Relaxed surfaces of CsNa2SbSe4 (I-42m)

Miller indices refer to the conventional cell with roughly a = 7.8 Å, c = 9.4 Å. A slab's termination, or an adsorbate's site, needn't be the most stable one. Unless it was free, the lattice is the bulk crystal's, which may come from another functional.

A (100) slab (3 Cs, 6 Na, 3 Sb and 12 Se atoms), relaxed in r2SCAN+rVV10:
24
Lattice="7.6541 0 0 0 8.981 0 0 0 26.9493" pbc="T T F"
Se 6.197 3.115 8.144
Se 1.458 5.866 8.144
Cs 0 0 9.487
Sb 0 4.49 9.569
Na 3.975 2.672 9.819
Na 3.679 6.309 9.819
Se 1.451 3.089 11.071
Se 6.203 5.892 11.071
Se 5.309 1.362 12.011
Se 2.346 7.619 12.011
Sb 3.827 0 13.475
Na 0 2.242 13.475
Cs 3.827 4.49 13.475
Na 0 6.739 13.475
Se 2.346 1.362 14.938
Se 5.309 7.619 14.938
Se 6.203 3.089 15.879
Se 1.451 5.892 15.879
Na 3.679 2.672 17.131
Na 3.975 6.309 17.131
Sb 0 4.49 17.38
Cs 0 0 17.463
Se 1.458 3.115 18.805
Se 6.197 5.866 18.805

A (101) slab (6 Cs, 12 Na, 6 Sb and 24 Se atoms), relaxed in r2SCAN+rVV10 with the first 26 atoms held:
48
Lattice="7.0326 0 0 1.298 12.843 0 0 0 33.8564" pbc="T T F"
Na 4.814 6.001 12.559
Na 1.947 12.422 12.559
Se 3.28 0.697 13.112
Se 7.445 7.118 13.112
Cs 1.298 3.72 14.015
Cs 5.463 10.141 14.015
Se 4.762 4.297 14.919
Se 1.895 10.718 14.919
Na 4.814 1.439 15.472
Na 1.947 7.86 15.472
Se 0.412 1.47 16.718
Se 4.578 7.891 16.718
Sb 5.463 5.58 16.928
Sb 2.596 12.001 16.928
Se 0.903 5.714 17.138
Se 5.068 12.135 17.138
Na 1.947 3.299 18.385
Na 6.112 9.72 18.385
Se 4.578 4.417 18.937
Se 1.71 10.838 18.937
Cs 5.463 1.018 19.841
Cs 2.596 7.439 19.841
Se 1.895 1.595 20.745
Se 6.06 8.017 20.745
Na 6.112 5.159 21.297
Na 3.245 11.58 21.297
Cs 6.956 0.076 8.249
Se 3.442 0.483 9.075
Se 7.427 7.18 9.065
Na 4.869 10.565 10.014
Na 0.51 4.597 10.209
Se 3.336 4.171 10.8
Se 7.542 10.657 10.933
Sb 4.114 1.842 11.065
Sb 1.275 8.272 11.06
Se 6.612 1.994 11.21
Se 3.742 8.345 11.309
Se 5.942 11.587 22.62
Se 1.545 5.131 22.694
Sb 2.53 2.86 22.81
Sb 6.817 9.243 22.787
Se 2.274 9.352 22.932
Se 4.963 3.293 23.061
Na 6.282 0.896 23.708
Na 3.677 6.726 23.72
Se 1.803 1.5 24.746
Se 5.97 8.124 24.808
Cs 3.98 11.005 25.581

A (301) slab (5 Cs, 10 Na, 5 Sb and 20 Se atoms), relaxed in r2SCAN+rVV10 with the first 15 atoms held:
40
Lattice="7.6541 0 0 3.827 14.0046 0 0 0 29.7592" pbc="T T F"
Na 3.827 13.027 13.039
Se 2.369 4.566 13.099
Se 9.112 9.135 13.448
Cs 3.827 1.182 13.652
Se 5.285 7.234 13.856
Se 6.197 11.803 14.206
Na 7.654 3.342 14.266
Sb 3.827 5.502 14.88
Na 7.654 7.661 15.493
Se 10.024 13.205 15.553
Se 5.285 3.769 15.903
Cs 3.827 9.821 16.107
Se 1.458 1.869 16.311
Se 2.369 6.437 16.661
Na 7.654 11.981 16.72
Se 6.45 1.272 8.017
Cs 4.034 12.077 8.666
Se 1.608 4.025 8.92
Sb 7.829 2.236 9.818
Na 4.328 0.821 9.87
Se 6.239 9.93 10.605
Na 3.793 4.272 10.72
Se 1.598 0.471 10.891
Cs 7.678 6.545 11.194
Se 9.223 12.515 11.335
Se 6.223 3.032 11.592
Sb 7.671 10.875 12.411
Na 4.134 9.414 12.464
Sb 0.036 0.099 17.348
Na 4.02 1.72 17.634
Se 6.025 7.544 17.84
Se 5.354 12.391 18.299
Se 8.976 10.264 18.595
Cs 7.626 4.425 18.757
Se 6.26 0.879 19.196
Na 3.526 7.966 19.549
Sb 7.307 8.683 19.668
Na 3.381 11.621 20.218
Se 8.733 7.093 20.88
Se 5.53 9.648 21.082

A (001) slab (3 Cs, 6 Na, 3 Sb and 12 Se atoms), relaxed in r2SCAN+rVV10:
24
Lattice="7.6541 0 0 0 7.6541 0 0 0 29.8515" pbc="T T F"
Se 2.407 2.304 9.118
Se 5.247 5.35 9.118
Na 0 3.827 9.72
Cs 0 0 10.389
Sb 3.827 3.827 10.418
Se 5.42 2.46 11.815
Se 2.234 5.194 11.815
Na 3.827 0 12.284
Na 0 3.827 13.103
Se 1.46 1.435 13.514
Se 6.194 6.219 13.514
Sb 0 0 14.926
Cs 3.827 3.827 14.926
Se 6.194 1.435 16.338
Se 1.46 6.219 16.338
Na 0 3.827 16.749
Na 3.827 0 17.568
Se 2.234 2.46 18.037
Se 5.42 5.194 18.037
Sb 3.827 3.827 19.433
Cs 0 0 19.462
Na 0 3.827 20.132
Se 5.247 2.304 20.734
Se 2.407 5.35 20.734
